Relaxed structures: amorphous Al0.7In0.3O1.5 on GaN

The learned potential PET-MAD made the insulator by melting and quenching. DFT then relaxed each cell, the stacks only partly.

A periodic stack with two interfaces, and hydrogen caps where the channel is cut (Al35Ga120H18In15N120O84), relaxed in r2SCAN:
392
Lattice="9.5674 5.5237 0 -9.5674 5.5237 0 0 0 46.0615" pbc="T T T"
Ga -4.783 8.284 0.039
Ga 1.652 8.308 0
Ga -1.566 2.731 0.072
Ga 1.601 2.742 0.136
Ga 3.212 5.532 0.117
Ga -6.338 5.561 0.065
N -4.742 4.595 0.617
N -1.568 4.602 0.641
N 1.593 4.62 0.645
N 6.381 7.332 0.618
N -3.151 7.383 0.578
N 0.041 7.39 0.611
N -1.579 10.125 0.552
N 0.01 1.802 0.685
N 3.215 1.86 0.732
N -7.935 4.611 0.652
N 4.796 4.591 0.679
N 3.225 7.377 0.677
Ga 7.97 4.602 2.538
Ga -0.003 1.829 2.617
Ga 3.197 1.845 2.639
Ga -7.972 4.605 2.594
Ga -4.775 4.599 2.583
Ga -1.591 4.604 2.59
Ga 1.59 4.61 2.606
Ga 4.792 4.602 2.604
Ga -3.18 7.37 2.562
Ga 0.004 7.373 2.571
Ga 3.194 7.374 2.611
Ga 6.373 7.353 2.573
N 0 0 3.237
N -4.784 2.762 3.237
N -1.595 2.762 3.237
N 1.595 2.762 3.237
N 4.784 2.762 3.237
N -6.378 5.524 3.237
N -3.189 5.524 3.237
N 0 5.524 3.237
N 3.189 5.524 3.237
N 6.378 5.524 3.237
N -1.595 8.286 3.237
N 1.595 8.286 3.237
Ga 0 0 5.194
Ga -4.784 2.762 5.194
Ga -1.595 2.762 5.194
Ga 1.595 2.762 5.194
Ga 4.784 2.762 5.194
Ga -6.378 5.524 5.194
Ga -3.189 5.524 5.194
Ga 0 5.524 5.194
Ga 3.189 5.524 5.194
Ga 6.378 5.524 5.194
Ga -1.595 8.286 5.194
Ga 1.595 8.286 5.194
N -3.189 1.841 5.835
N 0 1.841 5.835
N 3.189 1.841 5.835
N -7.973 4.603 5.835
N -4.784 4.603 5.835
N -1.595 4.603 5.835
N 1.595 4.603 5.835
N 4.784 4.603 5.835
N 7.973 4.603 5.835
N -3.189 7.365 5.835
N 0 7.365 5.835
N 3.189 7.365 5.835
Ga -3.189 1.841 7.792
Ga 0 1.841 7.792
Ga 3.189 1.841 7.792
Ga -7.973 4.603 7.792
Ga -4.784 4.603 7.792
Ga -1.595 4.603 7.792
Ga 1.595 4.603 7.792
Ga 4.784 4.603 7.792
Ga 7.973 4.603 7.792
Ga -3.189 7.365 7.792
Ga 0 7.365 7.792
Ga 3.189 7.365 7.792
N 0 0 8.432
N -4.784 2.762 8.432
N -1.595 2.762 8.432
N 1.595 2.762 8.432
N 4.784 2.762 8.432
N -6.378 5.524 8.432
N -3.189 5.524 8.432
N 0 5.524 8.432
N 3.189 5.524 8.432
N 6.378 5.524 8.432
N -1.595 8.286 8.432
N 1.595 8.286 8.432
Ga 0 0 10.389
Ga -4.784 2.762 10.389
Ga -1.595 2.762 10.389
Ga 1.595 2.762 10.389
Ga 4.784 2.762 10.389
Ga -6.378 5.524 10.389
Ga -3.189 5.524 10.389
Ga 0 5.524 10.389
Ga 3.189 5.524 10.389
Ga 6.378 5.524 10.389
Ga -1.595 8.286 10.389
Ga 1.595 8.286 10.389
N -3.189 1.841 11.029
N 0 1.841 11.029
N 3.189 1.841 11.029
N -7.973 4.603 11.029
N -4.784 4.603 11.029
N -1.595 4.603 11.029
N 1.595 4.603 11.029
N 4.784 4.603 11.029
N 7.973 4.603 11.029
N -3.189 7.365 11.029
N 0 7.365 11.029
N 3.189 7.365 11.029
H -3.189 1.841 12.049
H 0 1.841 12.049
H 3.189 1.841 12.049
H -7.973 4.603 12.049
H -1.595 4.603 12.049
H 4.784 4.603 12.049
H -3.189 7.365 12.049
H 0 7.365 12.049
H 3.189 7.365 12.049
H -3.189 1.841 16.009
H 0 1.841 16.009
H 3.189 1.841 16.009
H -7.973 4.603 16.009
H -1.595 4.603 16.009
H 4.784 4.603 16.009
H -3.189 7.365 16.009
H 0 7.365 16.009
H 3.189 7.365 16.009
N -3.189 1.841 17.029
N 0 1.841 17.029
N 3.189 1.841 17.029
N -7.973 4.603 17.029
N -4.784 4.603 17.029
N -1.595 4.603 17.029
N 1.595 4.603 17.029
N 4.784 4.603 17.029
N 7.973 4.603 17.029
N -3.189 7.365 17.029
N 0 7.365 17.029
N 3.189 7.365 17.029
Ga 0 0 17.669
Ga -4.784 2.762 17.669
Ga -1.595 2.762 17.669
Ga 1.595 2.762 17.669
Ga 4.784 2.762 17.669
Ga -6.378 5.524 17.669
Ga -3.189 5.524 17.669
Ga 0 5.524 17.669
Ga 3.189 5.524 17.669
Ga 6.378 5.524 17.669
Ga -1.595 8.286 17.669
Ga 1.595 8.286 17.669
N 0 0 19.626
N -4.784 2.762 19.626
N -1.595 2.762 19.626
N 1.595 2.762 19.626
N 4.784 2.762 19.626
N -6.378 5.524 19.626
N -3.189 5.524 19.626
N 0 5.524 19.626
N 3.189 5.524 19.626
N 6.378 5.524 19.626
N -1.595 8.286 19.626
N 1.595 8.286 19.626
Ga -3.189 1.841 20.266
Ga 0 1.841 20.266
Ga 3.189 1.841 20.266
Ga -7.973 4.603 20.266
Ga -4.784 4.603 20.266
Ga -1.595 4.603 20.266
Ga 1.595 4.603 20.266
Ga 4.784 4.603 20.266
Ga 7.973 4.603 20.266
Ga -3.189 7.365 20.266
Ga 0 7.365 20.266
Ga 3.189 7.365 20.266
N -3.189 1.841 22.223
N 0 1.841 22.223
N 3.189 1.841 22.223
N -7.973 4.603 22.223
N -4.784 4.603 22.223
N -1.595 4.603 22.223
N 1.595 4.603 22.223
N 4.784 4.603 22.223
N 7.973 4.603 22.223
N -3.189 7.365 22.223
N 0 7.365 22.223
N 3.189 7.365 22.223
Ga 0 0 22.863
Ga -4.784 2.762 22.863
Ga -1.595 2.762 22.863
Ga 1.595 2.762 22.863
Ga 4.784 2.762 22.863
Ga -6.378 5.524 22.863
Ga -3.189 5.524 22.863
Ga 0 5.524 22.863
Ga 3.189 5.524 22.863
Ga 6.378 5.524 22.863
Ga -1.595 8.286 22.863
Ga 1.595 8.286 22.863
N 0 0 24.82
N -4.784 2.762 24.82
N -1.595 2.762 24.82
N 1.595 2.762 24.82
N 4.784 2.762 24.82
N -6.378 5.524 24.82
N -3.189 5.524 24.82
N 0 5.524 24.82
N 3.189 5.524 24.82
N 6.378 5.524 24.82
N -1.595 8.286 24.82
N 1.595 8.286 24.82
Ga 0.002 1.841 25.445
Ga 3.195 7.376 25.44
Ga -3.184 1.849 25.468
Ga 3.188 1.841 25.456
Ga -7.978 4.608 25.474
Ga -4.777 4.606 25.486
Ga -1.598 4.612 25.499
Ga 1.583 4.588 25.472
Ga 4.779 4.594 25.456
Ga -3.198 7.367 25.466
Ga -0.006 7.374 25.486
Ga -1.599 10.123 25.459
N -0.003 1.826 27.363
N -3.16 1.867 27.433
N -4.771 4.609 27.446
N 1.558 4.553 27.431
N 4.739 4.59 27.404
N 7.925 4.599 27.393
N -6.393 7.344 27.381
N -3.24 7.382 27.396
N 3.209 7.403 27.365
N 1.56 10.142 27.446
N -1.604 4.643 27.486
N -0.022 7.405 27.462
Ga 3.148 5.548 27.943
Ga -1.54 2.77 28.048
Ga -6.388 5.533 28.047
Ga 6.319 5.539 28.002
Ga 9.504 5.531 28.016
Ga 1.609 8.299 28.032
Ga 1.589 2.686 28.086
Ga 4.727 2.746 28.071
Ga -4.746 2.757 28.07
Ga -3.214 5.588 28.118
Ga 0.023 5.556 28.093
Ga -1.677 8.287 28.094
O 2.99 5.715 29.744
O 1.604 2.023 29.834
O -1.06 2.886 29.848
O 6.166 5.527 29.846
O 4.47 2.589 29.921
O -4.76 2.867 29.944
O -6.319 5.349 29.893
O 9.029 5.652 29.85
O 0.157 5.786 29.942
O 1.938 8.229 29.891
O -2.124 8.555 29.873
O -3.004 5.935 29.951
Al -6.27 3.707 30.527
Al 7.591 4.695 30.467
Al 0.05 1.661 30.658
Al 1.584 6.558 30.718
In -1.565 4.721 30.801
In 4.365 4.773 30.956
Al -6.531 6.94 31.004
Al -3.585 7.492 31.006
Al 5.291 7.931 31.677
O -7.93 5.845 31.937
O -4.938 6.53 31.896
O 5.708 3.61 31.951
O -2.824 3.283 32.075
O 8.088 4.693 32.127
O 2.421 5.614 32.079
O 3.689 8.656 32.148
O 2.382 2.782 32.207
O 0.841 7.678 32.192
O -0.265 1.956 32.408
O 5.129 6.299 32.381
O -2.396 7.322 32.468
O -0.535 4.628 32.607
In 0.465 9.743 32.617
Al -2.459 9.08 33.104
Al -1.399 3.116 33.152
Al 1.993 4.293 33.209
Al 1.359 1.605 33.263
In 2.542 7.323 33.452
In -0.763 6.549 33.593
In -4.29 6.137 33.807
Al 4.914 5.53 33.993
O -0.88 8.717 34.141
O 3.583 4.33 34.208
O 1.157 5.835 34.333
O -6.594 6.572 34.277
O -8.947 5.588 34.425
O 1.412 3.098 34.507
O 6.326 4.549 34.541
O -2.404 5.727 34.652
O -1.804 2.977 34.807
O 4.227 6.955 34.792
O 2.45 9.043 34.761
Al 3.262 2.684 35.066
O -4.534 4.251 35.137
Al -7.325 5.227 35.106
O -4.539 7.748 35.171
Al -2.779 4.229 35.535
Al 3.955 8.481 35.613
In -0.611 10.063 35.798
Al 5.961 3.441 35.938
In 1.04 4.775 36.078
O -2.035 8.688 36.66
O 2.887 2.666 36.819
O -7.303 5.405 36.818
O -0.445 6.289 37.117
O -2.615 4.259 37.24
O 2.608 5.408 37.23
O 8.018 5.799 37.209
O 3.367 8.183 37.253
O 5.178 4.153 37.376
O 0.47 9.066 37.452
O 0.082 3.778 37.56
Al -0.821 7.863 37.719
In -0.636 1.925 37.938
Al -1.232 4.932 37.956
Al 2.218 9.448 38.007
Al 3.494 4.011 38.058
Al -6.896 6.747 38.072
Al 2.956 6.764 38.341
In 6.909 4.494 38.506
O 1.062 1.302 38.898
O -6.372 5.156 39.001
O 3.331 2.625 39.211
O -1.922 8.092 39.165
O 2.054 7.987 39.321
O 3.527 5.44 39.441
O -1.471 2.895 39.631
O -1.253 5.496 39.624
O -4.406 3.151 39.83
O 6.576 5.977 39.866
Al -3.026 2.248 40.112
Al -5.139 4.691 40.219
Al -2.397 6.692 40.301
O -3.949 5.948 40.503
In 1.803 2.329 40.598
Al -0.663 4.151 40.699
O 1.144 4.601 40.822
Al 2.133 8.269 41.048
Al 3.057 5.161 41.145
O -6.24 3.972 41.555
Al 6.412 5.637 41.648
O 0.016 2.601 41.785
O 4.817 5.057 41.85
O -1.705 7.325 41.82
O -2.849 1.874 41.913
O 2.743 6.815 41.919
O 0.71 8.931 41.885
O 7.909 4.848 42.082
O -7.151 6.64 42.112
O -1.536 4.703 42.177
O 2.9 3.779 42.433
Al -0.943 8.802 42.515
In -0.838 1.155 42.991
In 0.859 4.134 43.077
In -7.529 4.764 43.078
In -3.087 3.579 43.207
Al -1.577 6.238 43.295
Al 3.036 2.016 43.516
Al 4.518 4.533 43.532
Al 3.3 7.327 43.562
O -1.347 7.997 44.105
O 4.787 8.198 44.133
O 6.058 5.235 44.158
O -2.969 5.487 44.19
O -0.047 5.617 44.175
O 0.216 10.88 44.171
O -1.555 2.618 44.301
O 4.445 2.898 44.26
O 3.335 5.702 44.312
O -6.286 5.909 44.344
O 2.096 8.406 44.262
O 1.57 2.648 44.374
Ga 6.357 5.492 45.941
Ga -1.541 8.295 45.934
Ga -4.759 2.751 46.045
Ga -9.514 5.508 46.03
Ga -3.162 5.533 46.039
Ga 0.013 5.549 46.055

A periodic stack with two interfaces, and hydrogen caps where the channel is cut (Al35Ga120H18In15N120O84), relaxed in r2SCAN:
392
Lattice="9.5674 5.5237 0 -9.5674 5.5237 0 0 0 45.961" pbc="T T T"
Ga 1.612 2.77 0.04
Ga -3.216 5.583 0.023
Ga -0.015 0.037 0.078
Ga 4.755 2.778 0.13
Ga -6.399 5.553 0.092
Ga -1.605 8.254 0.074
N 0.03 7.329 0.546
N -0.075 1.92 0.55
N -4.791 4.571 0.586
N -1.622 4.652 0.602
N 4.77 4.66 0.602
N 3.148 7.382 0.629
N 6.365 7.37 0.619
N -7.993 4.639 0.718
N 1.569 4.611 0.662
N -3.209 7.38 0.728
N -1.597 10.117 0.667
N 3.179 1.847 0.752
Ga 0.012 7.348 2.544
Ga -3.186 1.845 2.576
Ga 3.185 1.843 2.646
Ga -0.015 1.862 2.556
Ga -4.782 4.596 2.574
Ga -1.589 4.609 2.56
Ga 1.587 4.609 2.584
Ga 4.78 4.618 2.582
Ga 7.97 4.601 2.606
Ga -3.191 7.364 2.636
Ga 3.183 7.368 2.582
Ga 1.593 10.127 2.629
N 0 0 3.237
N -4.784 2.762 3.237
N -1.595 2.762 3.237
N 1.595 2.762 3.237
N 4.784 2.762 3.237
N -6.378 5.524 3.237
N -3.189 5.524 3.237
N 0 5.524 3.237
N 3.189 5.524 3.237
N 6.378 5.524 3.237
N -1.595 8.286 3.237
N 1.595 8.286 3.237
Ga 0 0 5.194
Ga -4.784 2.762 5.194
Ga -1.595 2.762 5.194
Ga 1.595 2.762 5.194
Ga 4.784 2.762 5.194
Ga -6.378 5.524 5.194
Ga -3.189 5.524 5.194
Ga 0 5.524 5.194
Ga 3.189 5.524 5.194
Ga 6.378 5.524 5.194
Ga -1.595 8.286 5.194
Ga 1.595 8.286 5.194
N -3.189 1.841 5.835
N 0 1.841 5.835
N 3.189 1.841 5.835
N -7.973 4.603 5.835
N -4.784 4.603 5.835
N -1.595 4.603 5.835
N 1.595 4.603 5.835
N 4.784 4.603 5.835
N 7.973 4.603 5.835
N -3.189 7.365 5.835
N 0 7.365 5.835
N 3.189 7.365 5.835
Ga -3.189 1.841 7.792
Ga 0 1.841 7.792
Ga 3.189 1.841 7.792
Ga -7.973 4.603 7.792
Ga -4.784 4.603 7.792
Ga -1.595 4.603 7.792
Ga 1.595 4.603 7.792
Ga 4.784 4.603 7.792
Ga 7.973 4.603 7.792
Ga -3.189 7.365 7.792
Ga 0 7.365 7.792
Ga 3.189 7.365 7.792
N 0 0 8.432
N -4.784 2.762 8.432
N -1.595 2.762 8.432
N 1.595 2.762 8.432
N 4.784 2.762 8.432
N -6.378 5.524 8.432
N -3.189 5.524 8.432
N 0 5.524 8.432
N 3.189 5.524 8.432
N 6.378 5.524 8.432
N -1.595 8.286 8.432
N 1.595 8.286 8.432
Ga 0 0 10.389
Ga -4.784 2.762 10.389
Ga -1.595 2.762 10.389
Ga 1.595 2.762 10.389
Ga 4.784 2.762 10.389
Ga -6.378 5.524 10.389
Ga -3.189 5.524 10.389
Ga 0 5.524 10.389
Ga 3.189 5.524 10.389
Ga 6.378 5.524 10.389
Ga -1.595 8.286 10.389
Ga 1.595 8.286 10.389
N -3.189 1.841 11.029
N 0 1.841 11.029
N 3.189 1.841 11.029
N -7.973 4.603 11.029
N -4.784 4.603 11.029
N -1.595 4.603 11.029
N 1.595 4.603 11.029
N 4.784 4.603 11.029
N 7.973 4.603 11.029
N -3.189 7.365 11.029
N 0 7.365 11.029
N 3.189 7.365 11.029
H -3.189 1.841 12.049
H 0 1.841 12.049
H 3.189 1.841 12.049
H -7.973 4.603 12.049
H -1.595 4.603 12.049
H 4.784 4.603 12.049
H -3.189 7.365 12.049
H 0 7.365 12.049
H 3.189 7.365 12.049
H -3.189 1.841 16.009
H 0 1.841 16.009
H 3.189 1.841 16.009
H -7.973 4.603 16.009
H -1.595 4.603 16.009
H 4.784 4.603 16.009
H -3.189 7.365 16.009
H 0 7.365 16.009
H 3.189 7.365 16.009
N -3.189 1.841 17.029
N 0 1.841 17.029
N 3.189 1.841 17.029
N -7.973 4.603 17.029
N -4.784 4.603 17.029
N -1.595 4.603 17.029
N 1.595 4.603 17.029
N 4.784 4.603 17.029
N 7.973 4.603 17.029
N -3.189 7.365 17.029
N 0 7.365 17.029
N 3.189 7.365 17.029
Ga 0 0 17.669
Ga -4.784 2.762 17.669
Ga -1.595 2.762 17.669
Ga 1.595 2.762 17.669
Ga 4.784 2.762 17.669
Ga -6.378 5.524 17.669
Ga -3.189 5.524 17.669
Ga 0 5.524 17.669
Ga 3.189 5.524 17.669
Ga 6.378 5.524 17.669
Ga -1.595 8.286 17.669
Ga 1.595 8.286 17.669
N 0 0 19.626
N -4.784 2.762 19.626
N -1.595 2.762 19.626
N 1.595 2.762 19.626
N 4.784 2.762 19.626
N -6.378 5.524 19.626
N -3.189 5.524 19.626
N 0 5.524 19.626
N 3.189 5.524 19.626
N 6.378 5.524 19.626
N -1.595 8.286 19.626
N 1.595 8.286 19.626
Ga -3.189 1.841 20.266
Ga 0 1.841 20.266
Ga 3.189 1.841 20.266
Ga -7.973 4.603 20.266
Ga -4.784 4.603 20.266
Ga -1.595 4.603 20.266
Ga 1.595 4.603 20.266
Ga 4.784 4.603 20.266
Ga 7.973 4.603 20.266
Ga -3.189 7.365 20.266
Ga 0 7.365 20.266
Ga 3.189 7.365 20.266
N -3.189 1.841 22.223
N 0 1.841 22.223
N 3.189 1.841 22.223
N -7.973 4.603 22.223
N -4.784 4.603 22.223
N -1.595 4.603 22.223
N 1.595 4.603 22.223
N 4.784 4.603 22.223
N 7.973 4.603 22.223
N -3.189 7.365 22.223
N 0 7.365 22.223
N 3.189 7.365 22.223
Ga 0 0 22.863
Ga -4.784 2.762 22.863
Ga -1.595 2.762 22.863
Ga 1.595 2.762 22.863
Ga 4.784 2.762 22.863
Ga -6.378 5.524 22.863
Ga -3.189 5.524 22.863
Ga 0 5.524 22.863
Ga 3.189 5.524 22.863
Ga 6.378 5.524 22.863
Ga -1.595 8.286 22.863
Ga 1.595 8.286 22.863
N 0 0 24.82
N -4.784 2.762 24.82
N -1.595 2.762 24.82
N 1.595 2.762 24.82
N 4.784 2.762 24.82
N -6.378 5.524 24.82
N -3.189 5.524 24.82
N 0 5.524 24.82
N 3.189 5.524 24.82
N 6.378 5.524 24.82
N -1.595 8.286 24.82
N 1.595 8.286 24.82
Ga -3.194 7.364 25.444
Ga 0.002 7.368 25.446
Ga -3.182 1.842 25.453
Ga 0.004 1.846 25.465
Ga 3.178 1.834 25.48
Ga -7.963 4.603 25.455
Ga -4.782 4.595 25.477
Ga -1.589 4.601 25.487
Ga 1.594 4.603 25.477
Ga 4.776 4.615 25.467
Ga 3.197 7.354 25.486
Ga -1.585 10.126 25.455
N -3.141 1.824 27.378
N 0.022 1.839 27.408
N -7.92 4.593 27.399
N -4.755 4.551 27.447
N 1.581 4.602 27.424
N 4.776 4.637 27.41
N -6.406 7.33 27.435
N -3.201 7.351 27.378
N 0.014 7.386 27.374
N -1.534 10.114 27.409
N -1.574 4.596 27.476
N 3.217 7.331 27.453
Ga 4.777 2.773 28.003
Ga -9.497 5.526 28.004
Ga -3.191 5.517 28.031
Ga 6.411 5.499 28.003
Ga -1.601 8.273 27.998
Ga 1.618 8.28 28.003
Ga -1.571 2.733 28.072
Ga 1.592 2.774 28.097
Ga -6.336 5.494 28.09
Ga 3.169 5.488 28.142
Ga 0.016 5.565 28.073
Ga 4.84 8.209 28.072
O 4.416 2.96 29.715
O 6.686 5.482 29.801
O -1.854 8.145 29.837
O -1.503 2.403 29.92
O 1.198 2.941 29.937
O 2.602 5.486 29.945
O -3.185 5.642 29.921
O -9.059 5.67 29.858
O -0.126 6.073 29.876
O 5.177 7.832 29.873
O 1.681 8.357 29.863
O -6.21 5.162 29.958
Al -1.716 6.529 30.562
Al 0.017 1.713 30.704
Al 6.727 6.978 30.739
Al 1.665 10.027 30.724
Al 1.525 6.721 30.787
Al -4.694 5.454 30.958
Al 1.976 4.131 31.054
In -1.727 9.778 31.135
Al 4.71 3.033 31.366
Al 4.427 8.064 31.443
O 8.116 6.287 31.816
O 0.181 9.242 31.756
O 2.854 7.464 31.939
O -4.493 4.071 32.001
O 1.097 5.377 32.01
O -4.627 6.895 31.964
O 3.153 3.364 32.093
O 5.987 3.995 32.074
O 0.713 1.858 32.309
O -1.72 6.545 32.295
O 5.653 7.049 32.251
O -7.291 5.011 32.375
In 2.613 1.587 33.247
O -1.331 3.215 33.221
Al 0.999 9.655 33.239
Al -0.746 1.474 33.363
In -0.555 5.145 33.429
In -3.31 7.102 33.721
Al 2.9 7.18 33.696
In -3.385 3.284 33.789
In 5.691 5.318 33.756
O 3.624 5.633 34.172
O 1.423 8.171 34.181
O 0.192 10.931 34.204
O 4.113 8.319 34.449
O -2.728 5.178 34.495
O 7.227 6.778 34.521
O -5.298 6.665 34.591
O -3.112 9.068 34.588
O 1.686 2.595 34.8
O 0.704 5.634 35.039
O -1.317 7.286 35.211
In 2.352 4.364 35.473
Al 0.486 7.361 35.695
Al 0.679 10.565 35.89
O -7.065 4.73 36.02
Al 3.256 8.6 35.988
Al -2.015 8.886 35.999
Al -5.768 6.013 36.137
O -0.129 9.071 36.302
In -2.233 5.847 36.489
In -1.861 1.481 36.625
O 2.145 7.348 36.555
O 0.194 0.952 36.757
O -2.338 3.52 36.8
O 7.136 4.96 36.82
O 3.79 4.62 37.002
O -4.366 5.334 37.025
O -6.507 7.204 37.192
O -2.977 7.856 37.17
O 4.514 8.189 37.173
Al 1.353 1.912 37.693
O 1.036 3.623 37.706
Al -3.836 3.794 37.691
O -0.42 6.362 37.738
In 4.665 2.856 37.916
In 3.582 6.423 38.025
Al 7.06 4.873 38.585
Al 0.557 5.04 38.576
O 7.161 6.635 38.815
Al -0.97 7.645 39.052
O -1.126 9.457 39.111
O 1.036 1.109 39.287
O 5.515 4.297 39.256
O 2.065 5.735 39.309
O -3.204 3.824 39.398
O -2.331 6.742 39.679
O 4.539 7.466 39.707
O -5.69 7.384 39.864
O 0.591 7.86 39.947
Al -3.273 2.052 39.99
O -0.43 4.686 39.993
In 0.822 10.07 39.954
O -6.536 4.521 40.09
Al -2.134 5.097 40.106
Al 1.636 6.708 40.741
In 1.738 2.362 40.781
Al 3.906 8.697 40.814
In 4.979 3.295 41.026
Al -5.66 5.871 41.063
O 6.448 7.302 41.675
O 2.861 7.605 41.718
O -4.741 4.303 41.868
O -2.068 4.91 41.876
O 1.114 5.688 42.012
O 0.431 10.012 41.966
O 3.147 3.51 42.078
Al -0.341 4.674 42.114
O -7.148 6.299 42.052
O -2.889 8.846 42.124
O 0.519 3.173 42.159
O -4.65 6.898 42.198
Al -3.32 4.484 43.017
In -1.376 9.912 43.078
Al 1.801 4.337 43.23
Al -7.968 5.01 43.297
Al 6.221 7.208 43.37
Al -6.174 7.408 43.374
Al -3.318 7.544 43.386
Al 2.935 7.374 43.473
O 0.065 4.797 44.045
O -2.573 3.149 44.058
O 2.747 5.719 44.111
O 6.744 5.713 44.106
O -3.257 5.831 44.136
O 4.607 7.703 44.054
O 1.931 8.7 44.101
O -1.803 8.172 44.225
O 0.118 10.919 44.236
O 2.16 2.9 44.272
O -6.582 5.773 44.254
O -4.75 8.141 44.286
Ga -1.703 2.871 45.836
Ga -0.001 5.452 45.776
Ga 4.752 8.236 45.937
Ga 3.128 5.529 45.956
Ga 6.411 5.519 45.954
Ga 1.579 8.376 45.951
